Relaxed structures from a DFT study of a Si dangling bond (backed by three Si) near the interface of Al2O3 on Si(001)

They can include metastable forms and reference structures, such as a clean host or a free molecule. Learned potentials proposed many of the starting structures, and made any amorphous part.

A reaction's end (Al54H5O93Si104, net moment 1 μB), relaxed in r2SCAN:
256
Lattice="10.8885 0 0 0 10.8885 0 0.0498 0.3116 31.9149" pbc="T T T"
O 1.436 4.241 0.039
O 4.02 7.093 0.109
Si 8.357 2.58 0.546
Si 0.224 5.295 0.525
Si 5.093 5.921 0.53
Si 5.991 10.429 0.491
Si 7.723 8.762 0.639
Si 10.684 0.44 0.678
Si 2.549 3.187 0.697
Si 3.028 8.255 0.715
Si 6.853 1.338 1.839
Si 1.368 6.962 1.808
Si 6.791 6.973 1.84
Si 9.55 4.167 1.874
Si 9.481 9.697 1.881
Si 1.417 1.549 1.959
Si 4.093 4.34 1.982
Si 4.299 9.68 2
Si 2.829 0.155 3.236
Si 5.502 2.839 3.153
Si 8.192 5.59 3.165
Si 0.021 8.315 3.175
Si 8.193 0.137 3.347
Si 10.881 2.857 3.322
Si 2.695 5.66 3.311
Si 5.529 8.27 3.374
Si 6.843 4.217 4.548
Si 4.143 1.539 4.603
Si 1.37 4.248 4.644
Si 9.545 6.958 4.566
Si 1.405 9.674 4.555
Si 9.552 1.502 4.684
Si 4.094 6.959 4.675
Si 6.869 9.643 4.708
Si 0.058 0.128 5.967
Si 5.478 0.159 5.994
Si 2.757 2.877 5.97
Si 8.181 2.89 5.985
Si 0.009 5.613 5.977
Si 5.479 5.562 5.953
Si 2.737 8.336 5.986
Si 8.233 8.285 6.018
Si 1.399 1.501 7.337
Si 4.12 4.228 7.33
Si 9.548 4.245 7.347
Si 6.834 6.923 7.341
Si 1.388 6.964 7.347
Si 4.101 9.683 7.35
Si 9.596 9.67 7.346
Si 6.838 1.519 7.362
Si 2.741 0.14 8.714
Si 8.226 0.144 8.7
Si 0.021 2.861 8.696
Si 5.463 2.882 8.704
Si 2.766 5.588 8.692
Si 8.197 5.591 8.72
Si 0.048 8.329 8.715
Si 5.473 8.305 8.695
Si 4.107 1.506 10.043
Si 1.393 4.224 10.046
Si 9.563 1.501 10.101
Si 6.837 4.226 10.07
Si 4.124 6.939 10.076
Si 9.56 6.987 10.054
Si 1.385 9.676 10.104
Si 6.859 9.664 10.051
Si 5.508 0.175 11.372
Si 2.728 2.829 11.404
Si 8.162 2.854 11.444
Si 0.034 5.622 11.374
Si 5.526 5.608 11.444
Si 2.75 8.296 11.432
Si 0.02 0.132 11.495
Si 8.211 8.319 11.452
Si 4.151 4.167 12.69
Si 9.523 4.299 12.7
Si 4.178 9.678 12.688
Si 1.382 1.508 12.845
Si 6.813 1.481 12.843
Si 1.371 6.939 12.796
Si 6.9 6.957 12.858
Si 9.51 9.685 12.884
Si 10.819 2.957 14.044
Si 2.807 5.505 13.991
Si 5.542 8.425 14.098
Si 2.874 10.987 14.094
Si 5.434 2.86 14.169
Si 8.255 5.558 14.233
Si 10.853 8.248 14.199
Si 8.13 0.161 14.291
Si 4.195 6.92 15.207
Si 1.428 4.187 15.35
Si 1.394 9.69 15.361
Si 9.434 1.729 15.51
Si 6.809 4.185 15.544
Si 4.091 1.484 15.578
Si 9.569 6.921 15.705
Si 6.755 9.681 15.732
Si 0.396 0.69 16.347
Si 2.136 2.296 16.563
Si 5.682 5.887 16.642
Si 2.734 8.042 16.559
Si 0.506 5.79 16.743
H 1.562 9.494 16.902
Si 7.918 2.741 17.049
Si 7.95 8.09 17.041
Si 5.577 0.43 17.102
O 1.578 7 17.11
O 6.83 6.893 17.309
O 6.948 1.382 17.524
H 4.854 5.362 17.745
O 3.617 8.673 17.743
H 0.13 0.312 17.768
O 2.187 2.356 18.228
O 0.431 5.044 18.2
O 8.505 8.743 18.405
O 8.268 3.355 18.478
O 5.168 0.371 18.737
Al 1.054 3.625 19.239
O 1.5 10.027 19.248
Al 1.6 0.856 19.267
Al 7.009 0.885 19.414
Al 3.735 8.267 19.423
O 8.769 0.609 19.605
O 2.497 4.668 19.587
O 5.434 7.623 19.585
O 0.328 2.05 19.667
Al 1.16 6.045 19.747
O 5.423 4.7 19.817
O 7.922 5.62 19.859
Al 8.639 9.636 19.935
Al 6.26 6.164 20.016
O 2.248 7.476 19.968
Al 7.616 3.782 20.147
O 10.694 7.208 20.091
O 6.569 2.295 20.319
Al 0.86 8.783 20.337
O 6.896 10.162 20.318
Al 4.417 0.204 20.42
O 2.87 1.046 20.506
Al 9.821 1.603 20.622
Al 3.906 4.427 20.564
O 0.271 4.677 20.567
Al 9.124 6.634 20.702
O 4.268 9.393 20.687
O 10.176 9.634 20.79
Al 6.013 8.708 20.971
O 8.085 8.112 21.087
O 9.062 3.135 21.161
O 4.126 3.034 21.62
O 6.103 6.628 21.771
O 5.215 0.727 21.924
O 10.612 0.933 22.035
O 3.407 5.499 21.99
Al 2.799 1.911 22.052
Al 5.842 2.499 22.064
O 6.922 4.06 22.05
Al 10.437 4.431 22.14
O 1.384 9.213 22.096
O 9.085 5.691 22.232
O 1.514 3.122 22.368
Al 10.646 10.036 22.505
Al 4.652 6.469 22.741
O 6.21 9.138 22.736
O 7.36 1.669 22.904
Al 8.208 8.446 22.887
Al 6.663 10.93 22.906
Al 8.32 3.118 22.969
Al 2.175 4.648 22.966
O 0.72 5.607 23.047
Al 7.222 5.577 23.093
O 9.999 8.307 23.17
O 8.348 10.218 23.248
O 2.171 0.897 23.33
O 3.98 7.963 23.257
O 10.065 3.168 23.445
Al 2.427 8.771 23.401
Al 0.42 1.806 23.51
Al 10.902 6.991 23.94
O 5.289 2.732 23.962
O 5.486 5.572 23.976
O 7.654 7.15 23.954
O 10.75 10.821 24.236
O 7.946 4.348 24.305
Al 4.98 9.178 24.273
O 2.992 4.129 24.418
O 5.735 10.828 24.501
O 1.462 7.844 24.567
Al 4.752 4.208 24.702
O 3.202 9.762 24.714
Al 9.134 10.486 24.833
Al 2.148 0.447 25.085
Al 5.076 1.425 25.088
O 1.038 2.059 25.294
O 10.25 6.158 25.35
Al 8.868 5.062 25.588
Al 7.398 7.68 25.644
O 5.709 8.289 25.642
O 3.447 1.578 25.698
O 8.554 9.048 25.696
Al 2.313 3.165 25.848
O 8.558 0.613 26.182
Al 1.999 8.442 26.192
O 7.718 6.098 26.441
O 1.436 10.224 26.431
O 4.491 4.347 26.48
O 1.847 4.917 26.54
O 5.877 2.022 26.561
O 9.87 4.225 26.807
O 3.468 7.44 26.753
Al 0.279 5.746 26.907
Al 3.388 5.706 27.057
Al 7.356 1.375 27.174
O 0.797 7.523 27.175
Al 5.183 8.113 27.413
Al 8.227 9.756 27.36
O 2.73 2.897 27.731
Al 4.725 2.868 27.674
O 7.249 8.291 27.674
Al 0.408 10.865 27.738
Al 9.672 2.982 27.992
O 9.937 9.726 27.955
O 7.961 2.653 28.175
Al 7.613 6.59 28.168
O 7.051 10.891 28.212
O 10.615 1.522 28.332
O 5.653 6.546 28.26
O 4.679 9.43 28.372
O 9.435 6.889 28.526
Al 10.642 8.134 28.478
O 0.514 5.229 28.676
O 4.428 1.357 28.77
O 3.314 5.283 28.84
Al 2.699 1.545 28.945
Al 1.904 4.197 28.871
O 1.796 10.942 28.93
O 5.598 3.78 28.952
Al 5.451 10.756 29.115
O 7.957 5.227 29.292
Al 4.998 5.404 29.414
Al 7.28 3.64 29.528
Al 9.811 5.412 29.615
O 9.903 3.517 29.682
O 1.642 2.695 29.892
O 0.566 8.581 29.881
Al 10.846 2.077 30.179
Al 1.398 9.944 30.373
O 5.697 10.917 30.836
O 0.387 0.431 31.028
O 5.517 5.558 31.033
O 7.527 3.161 31.151
O 10.287 6.018 31.165
H 8.192 8.695 31.169
H 3.415 2.873 31.533
O 2.616 9.62 31.502
O 9.777 1.987 31.881

A reaction's end (Al54H5O93Si104, net moment 1 μB), relaxed in HSE06:
256
Lattice="10.8885 0 0 0 10.8885 0 0.0498 0.3116 31.9149" pbc="T T T"
O 1.427 4.228 0.091
O 4.019 7.09 0.134
Si 0.223 5.29 0.548
Si 5.097 5.924 0.539
Si 6 10.425 0.509
Si 8.369 2.583 0.556
Si 10.694 0.459 0.684
Si 2.546 3.181 0.729
Si 3.024 8.248 0.734
Si 7.731 8.765 0.67
Si 6.867 1.336 1.848
Si 1.373 6.954 1.83
Si 9.551 4.166 1.897
Si 6.793 6.974 1.858
Si 9.495 9.707 1.894
Si 1.419 1.549 1.992
Si 4.106 4.338 1.991
Si 4.302 9.676 2.009
Si 5.517 2.837 3.161
Si 8.195 5.593 3.18
Si 0.03 8.318 3.187
Si 2.839 0.153 3.251
Si 10.886 2.86 3.345
Si 2.709 5.656 3.324
Si 8.207 0.141 3.359
Si 5.535 8.271 3.386
Si 4.158 1.538 4.61
Si 6.854 4.213 4.559
Si 9.555 6.959 4.574
Si 1.418 9.671 4.566
Si 9.563 1.5 4.702
Si 1.384 4.247 4.658
Si 4.105 6.957 4.687
Si 6.882 9.643 4.715
Si 0.075 0.124 5.978
Si 5.494 0.159 5.998
Si 2.775 2.875 5.979
Si 8.193 2.891 5.995
Si 0.023 5.616 5.982
Si 5.493 5.559 5.961
Si 2.75 8.335 5.994
Si 8.246 8.284 6.025
Si 1.421 1.497 7.343
Si 4.139 4.224 7.338
Si 9.565 4.244 7.35
Si 6.852 6.918 7.346
Si 6.855 1.517 7.365
Si 1.403 6.963 7.352
Si 4.119 9.682 7.352
Si 9.614 9.663 7.353
Si 2.766 0.139 8.719
Si 8.246 0.145 8.697
Si 0.042 2.861 8.693
Si 5.487 2.88 8.709
Si 2.785 5.591 8.69
Si 8.216 5.586 8.723
Si 0.064 8.319 8.723
Si 5.491 8.304 8.693
Si 4.136 1.505 10.048
Si 1.415 4.226 10.037
Si 6.882 9.66 10.04
Si 9.584 1.503 10.095
Si 6.861 4.221 10.078
Si 4.144 6.939 10.075
Si 9.581 6.969 10.063
Si 1.405 9.672 10.1
Si 5.545 0.17 11.369
Si 2.754 2.841 11.39
Si 0.057 5.598 11.384
Si 5.547 5.607 11.445
Si 2.77 8.292 11.428
Si 8.228 8.315 11.44
Si 0.044 0.137 11.48
Si 8.194 2.852 11.451
Si 4.172 4.17 12.693
Si 9.562 4.268 12.733
Si 4.202 9.682 12.671
Si 1.42 1.51 12.818
Si 6.856 1.471 12.848
Si 1.388 6.931 12.789
Si 6.926 6.955 12.851
Si 9.535 9.678 12.856
Si 2.828 5.513 14.002
Si 10.86 2.899 14.092
Si 5.548 8.41 14.086
Si 2.88 10.997 14.061
Si 5.468 2.854 14.158
Si 8.297 5.568 14.232
Si 10.881 8.274 14.176
Si 8.176 11.021 14.297
Si 4.183 6.951 15.239
Si 1.45 4.189 15.358
Si 1.475 9.659 15.352
Si 6.857 4.174 15.519
Si 4.123 1.479 15.559
Si 9.531 1.61 15.587
Si 9.595 6.949 15.704
Si 6.763 9.67 15.71
Si 0.574 0.622 16.379
Si 2.203 2.32 16.579
Si 5.687 5.854 16.627
Si 2.716 8.115 16.591
Si 0.535 5.806 16.747
Si 7.963 2.716 17.049
Si 7.918 8.08 17.042
Si 5.606 0.427 17.086
O 1.644 6.968 17.111
O 6.824 6.866 17.288
O 6.969 1.379 17.507
H 10.536 8.653 17.569
H 4.884 5.292 17.73
O 3.591 8.721 17.792
H 0.174 9.148 17.759
O 2.231 2.428 18.239
O 0.432 5.067 18.205
O 8.381 8.744 18.431
O 8.271 3.351 18.474
O 5.208 0.367 18.724
Al 1.626 0.904 19.247
Al 1.065 3.658 19.236
O 1.417 10.097 19.247
Al 7.015 0.896 19.411
Al 3.736 8.267 19.446
O 8.769 0.604 19.592
O 0.325 2.072 19.613
O 2.493 4.713 19.612
O 5.428 7.621 19.616
O 5.405 4.716 19.822
Al 1.15 6.069 19.757
O 7.915 5.618 19.866
Al 8.612 9.638 19.948
Al 6.257 6.162 20.045
O 2.222 7.518 19.974
Al 7.627 3.78 20.145
O 10.677 7.217 20.1
O 6.567 2.304 20.312
Al 0.836 8.814 20.336
Al 4.445 0.215 20.407
O 6.891 10.195 20.371
O 2.899 1.061 20.485
Al 9.836 1.605 20.594
Al 3.899 4.444 20.581
O 0.271 4.685 20.571
Al 9.112 6.639 20.709
O 4.273 9.41 20.687
O 10.142 9.625 20.806
Al 6.013 8.718 20.984
O 9.064 3.127 21.147
O 8.062 8.111 21.097
O 4.131 3.047 21.627
O 6.106 6.617 21.794
O 5.202 0.746 21.928
O 10.631 0.937 22.005
Al 2.824 1.9 22.049
O 6.932 4.06 22.05
O 3.409 5.506 22.015
Al 5.846 2.508 22.063
Al 10.436 4.442 22.14
O 1.368 9.222 22.096
O 9.085 5.695 22.232
O 1.54 3.112 22.374
Al 10.634 10.046 22.505
O 6.201 9.139 22.746
Al 4.656 6.473 22.762
O 7.356 1.672 22.898
Al 8.207 8.447 22.895
Al 6.657 10.933 22.89
Al 8.327 3.118 22.955
Al 2.176 4.642 22.975
O 0.721 5.602 23.052
Al 7.226 5.576 23.099
O 9.995 8.309 23.182
O 8.341 10.22 23.242
O 2.176 0.882 23.316
O 3.976 7.972 23.257
O 10.073 3.163 23.422
Al 2.421 8.779 23.395
Al 0.433 1.804 23.488
Al 10.905 6.992 23.941
O 5.294 2.742 23.967
O 5.491 5.573 23.99
O 7.655 7.15 23.96
O 10.73 10.845 24.22
O 7.967 4.35 24.3
Al 4.978 9.183 24.275
O 2.99 4.152 24.44
O 5.729 10.834 24.49
O 1.465 7.847 24.561
Al 4.754 4.211 24.708
O 3.196 9.756 24.719
Al 9.123 10.492 24.826
Al 2.153 0.45 25.075
Al 5.089 1.431 25.084
O 1.056 2.059 25.276
O 10.27 6.151 25.353
Al 8.879 5.066 25.586
Al 7.399 7.686 25.648
O 5.71 8.297 25.645
O 3.457 1.575 25.675
O 8.553 9.052 25.686
Al 2.337 3.147 25.844
O 8.542 0.601 26.186
Al 2.007 8.448 26.182
O 7.735 6.104 26.439
O 1.44 10.233 26.43
O 4.509 4.351 26.483
O 5.88 2.017 26.567
O 1.858 4.89 26.604
O 9.874 4.227 26.81
O 3.474 7.441 26.752
Al 0.282 5.752 26.917
Al 3.414 5.709 27.061
Al 7.357 1.373 27.189
O 0.806 7.527 27.17
Al 8.233 9.765 27.346
Al 5.196 8.119 27.417
O 2.772 2.878 27.714
Al 4.745 2.873 27.686
O 7.261 8.293 27.66
Al 0.421 10.868 27.746
O 9.943 9.734 27.935
Al 9.677 2.989 27.999
O 7.969 2.652 28.181
Al 7.628 6.595 28.164
O 7.062 10.889 28.224
O 10.626 1.53 28.331
O 5.667 6.551 28.261
O 4.702 9.428 28.387
O 9.444 6.9 28.535
Al 10.647 8.146 28.466
O 0.514 5.242 28.681
O 4.449 1.361 28.791
Al 1.915 4.207 28.791
O 3.335 5.28 28.834
Al 2.72 1.556 28.949
O 1.809 10.959 28.936
O 5.62 3.787 28.96
Al 5.467 10.754 29.134
O 7.974 5.234 29.29
Al 5.014 5.408 29.416
Al 7.303 3.647 29.538
Al 9.825 5.422 29.624
O 9.909 3.521 29.683
O 1.658 2.726 29.856
O 0.562 8.622 29.86
Al 10.875 2.096 30.172
Al 1.407 9.961 30.38
O 5.714 10.907 30.854
O 0.415 0.462 31.04
O 5.518 5.575 31.037
O 7.545 3.178 31.164
O 10.3 6.01 31.18
H 8.204 8.695 31.205
O 2.598 9.605 31.523
H 3.383 2.853 31.556
O 9.791 2 31.892

A reaction's end (Al54H5O93Si104, net moment 1 μB), relaxed in HSE06:
256
Lattice="10.8885 0 0 0 10.8885 0 0.0498 0.3116 31.9149" pbc="T T T"
O 1.424 4.227 0.095
O 4.019 7.096 0.137
Si 0.22 5.29 0.55
Si 5.097 5.928 0.539
Si 5.999 10.427 0.51
Si 8.37 2.585 0.557
Si 10.695 0.463 0.685
Si 2.545 3.183 0.732
Si 3.023 8.252 0.737
Si 7.73 8.768 0.674
Si 6.866 1.34 1.848
Si 1.371 6.958 1.829
Si 9.55 4.168 1.901
Si 6.791 6.978 1.862
Si 9.495 9.712 1.896
Si 1.418 1.553 1.996
Si 4.105 4.342 1.992
Si 4.3 9.681 2.014
Si 5.517 2.842 3.162
Si 8.194 5.597 3.185
Si 0.03 8.323 3.188
Si 2.838 0.159 3.258
Si 2.709 5.662 3.324
Si 8.207 0.146 3.359
Si 10.887 2.864 3.351
Si 5.534 8.276 3.391
Si 4.159 1.546 4.614
Si 6.852 4.218 4.563
Si 9.556 6.966 4.577
Si 1.415 9.675 4.571
Si 9.56 1.504 4.706
Si 1.387 4.255 4.661
Si 4.102 6.962 4.691
Si 6.882 9.65 4.718
Si 0.069 0.126 5.984
Si 5.495 0.167 6.002
Si 2.779 2.887 5.984
Si 8.193 2.896 5.999
Si 0.025 5.624 5.986
Si 5.491 5.564 5.966
Si 2.748 8.342 5.999
Si 8.247 8.292 6.029
Si 1.419 1.505 7.336
Si 6.85 6.926 7.345
Si 6.855 1.524 7.373
Si 4.142 4.234 7.354
Si 9.567 4.251 7.351
Si 1.402 6.972 7.36
Si 4.118 9.691 7.353
Si 9.608 9.667 7.37
Si 2.763 0.153 8.713
Si 8.237 0.151 8.714
Si 0.046 2.866 8.689
Si 5.495 2.889 8.725
Si 2.785 5.605 8.703
Si 8.216 5.595 8.721
Si 0.063 8.322 8.74
Si 5.491 8.312 8.692
Si 1.414 4.229 10.038
Si 4.13 1.512 10.05
Si 9.589 1.514 10.096
Si 6.878 4.235 10.091
Si 4.148 6.959 10.084
Si 9.573 6.966 10.076
Si 1.408 9.693 10.1
Si 6.864 9.665 10.056
Si 5.513 0.169 11.386
Si 2.761 2.857 11.394
Si 0.047 5.582 11.392
Si 5.552 5.62 11.445
Si 2.778 8.329 11.433
Si 8.22 8.321 11.447
Si 0.045 0.15 11.486
Si 8.22 2.866 11.466
Si 4.182 4.186 12.697
Si 1.388 6.945 12.744
Si 4.17 9.715 12.743
Si 1.424 1.532 12.82
Si 6.85 1.481 12.817
Si 9.594 4.252 12.795
Si 6.917 6.966 12.864
Si 9.532 9.686 12.853
Si 2.84 5.567 13.966
Si 2.831 0.165 14.132
Si 5.492 2.863 14.146
Si 10.892 8.262 14.141
Si 5.54 8.421 14.119
Si 0.036 2.891 14.164
Si 8.29 5.572 14.242
Si 8.157 0.155 14.267
Si 4.164 6.963 15.268
Si 1.521 4.261 15.369
Si 1.434 9.653 15.362
Si 6.855 4.181 15.536
Si 4.149 1.524 15.582
Si 9.531 1.59 15.572
Si 9.603 6.96 15.684
Si 6.785 9.683 15.716
Si 5.696 5.874 16.641
Si 2.686 8.138 16.61
Si 10.881 10.923 16.641
Si 0.529 5.841 16.744
Si 2.921 3.054 16.797
Si 7.982 2.712 17.042
Si 7.963 8.092 17.037
Si 5.627 0.435 17.081
O 1.571 7.048 17.17
O 6.852 6.893 17.258
H 0.871 0.927 17.426
O 6.992 1.376 17.512
H 10.072 10.079 17.53
H 4.927 5.344 17.78
O 3.593 8.734 17.793
O 2.174 2.462 18.153
O 0.423 5.071 18.187
O 8.449 8.706 18.442
O 8.307 3.342 18.468
O 5.215 0.375 18.715
Al 1.619 0.878 19.185
Al 1.032 3.655 19.22
O 1.422 10.063 19.232
Al 7.027 0.892 19.41
Al 3.737 8.262 19.444
O 8.782 0.599 19.6
O 0.348 2.058 19.623
O 2.477 4.692 19.602
O 5.432 7.614 19.609
Al 1.147 6.069 19.739
O 5.381 4.714 19.826
O 7.911 5.608 19.857
Al 6.249 6.149 20.045
O 2.235 7.499 19.985
Al 8.627 9.626 19.951
Al 7.656 3.77 20.136
O 10.68 7.22 20.084
O 6.581 2.308 20.299
Al 0.845 8.805 20.333
O 6.903 10.179 20.343
Al 4.442 0.214 20.387
O 2.895 1.067 20.431
Al 9.852 1.595 20.599
Al 3.881 4.439 20.583
O 0.25 4.691 20.552
Al 9.115 6.632 20.694
O 4.279 9.41 20.677
O 10.153 9.622 20.812
Al 6.018 8.715 20.972
O 9.079 3.119 21.147
O 8.07 8.104 21.095
O 4.121 3.033 21.617
O 6.109 6.612 21.79
O 5.215 0.741 21.901
O 10.632 0.931 22.015
Al 2.797 1.896 22.009
Al 5.847 2.505 22.048
O 6.938 4.055 22.043
O 3.405 5.499 22.015
Al 10.438 4.435 22.131
O 1.377 9.214 22.096
O 9.085 5.69 22.222
O 1.526 3.119 22.356
Al 10.646 10.038 22.508
O 6.204 9.138 22.734
Al 4.658 6.465 22.756
O 7.358 1.669 22.888
Al 8.214 8.442 22.89
Al 6.66 10.93 22.884
Al 8.327 3.114 22.954
Al 2.173 4.638 22.976
O 0.72 5.599 23.045
Al 7.23 5.573 23.091
O 10.001 8.305 23.184
O 8.342 10.215 23.242
O 2.174 0.889 23.298
O 3.982 7.963 23.253
O 10.072 3.162 23.424
Al 2.427 8.766 23.392
Al 0.432 1.804 23.488
Al 10.909 6.987 23.939
O 5.297 2.739 23.957
O 5.493 5.567 23.985
O 7.657 7.147 23.955
O 10.739 10.833 24.225
O 7.967 4.348 24.296
Al 4.982 9.18 24.266
O 2.989 4.145 24.438
O 5.729 10.832 24.479
O 1.471 7.837 24.561
Al 4.755 4.205 24.702
O 3.198 9.757 24.702
Al 9.128 10.483 24.824
Al 2.154 0.444 25.059
Al 5.089 1.428 25.075
O 1.057 2.054 25.27
O 10.274 6.145 25.351
Al 8.882 5.063 25.583
Al 7.401 7.683 25.643
O 5.712 8.298 25.639
O 3.456 1.569 25.663
O 8.558 9.045 25.686
Al 2.341 3.137 25.84
O 8.542 0.594 26.182
Al 2.007 8.442 26.183
O 7.738 6.102 26.436
O 1.448 10.227 26.426
O 4.513 4.346 26.478
O 5.879 2.011 26.561
O 1.861 4.883 26.608
O 3.476 7.438 26.748
O 9.875 4.223 26.807
Al 0.284 5.747 26.916
Al 3.42 5.706 27.058
Al 7.357 1.367 27.184
O 0.807 7.523 27.17
Al 8.236 9.761 27.344
Al 5.2 8.117 27.414
O 2.778 2.871 27.707
Al 4.749 2.869 27.683
O 7.26 8.29 27.658
Al 0.426 10.865 27.741
O 9.947 9.732 27.932
Al 9.678 2.984 27.995
O 7.969 2.647 28.176
Al 7.63 6.593 28.16
O 7.064 10.885 28.223
O 10.63 1.528 28.326
O 5.668 6.547 28.255
O 4.705 9.425 28.386
O 9.444 6.899 28.535
Al 10.648 8.144 28.466
O 0.514 5.239 28.679
O 4.453 1.358 28.79
Al 1.917 4.205 28.778
O 3.338 5.275 28.829
Al 2.724 1.553 28.947
O 1.811 10.957 28.936
O 5.623 3.784 28.958
Al 5.47 10.75 29.134
O 7.975 5.231 29.286
Al 5.017 5.406 29.414
Al 7.307 3.643 29.535
Al 9.825 5.419 29.622
O 9.908 3.517 29.679
O 1.661 2.726 29.849
O 0.563 8.621 29.861
Al 10.878 2.095 30.168
Al 1.407 9.962 30.38
O 5.714 10.905 30.854
O 0.416 0.465 31.04
O 5.517 5.58 31.036
O 7.547 3.181 31.163
O 10.298 6.006 31.18
H 8.203 8.698 31.209
O 2.597 9.609 31.525
H 3.379 2.853 31.558
O 9.792 2.004 31.893
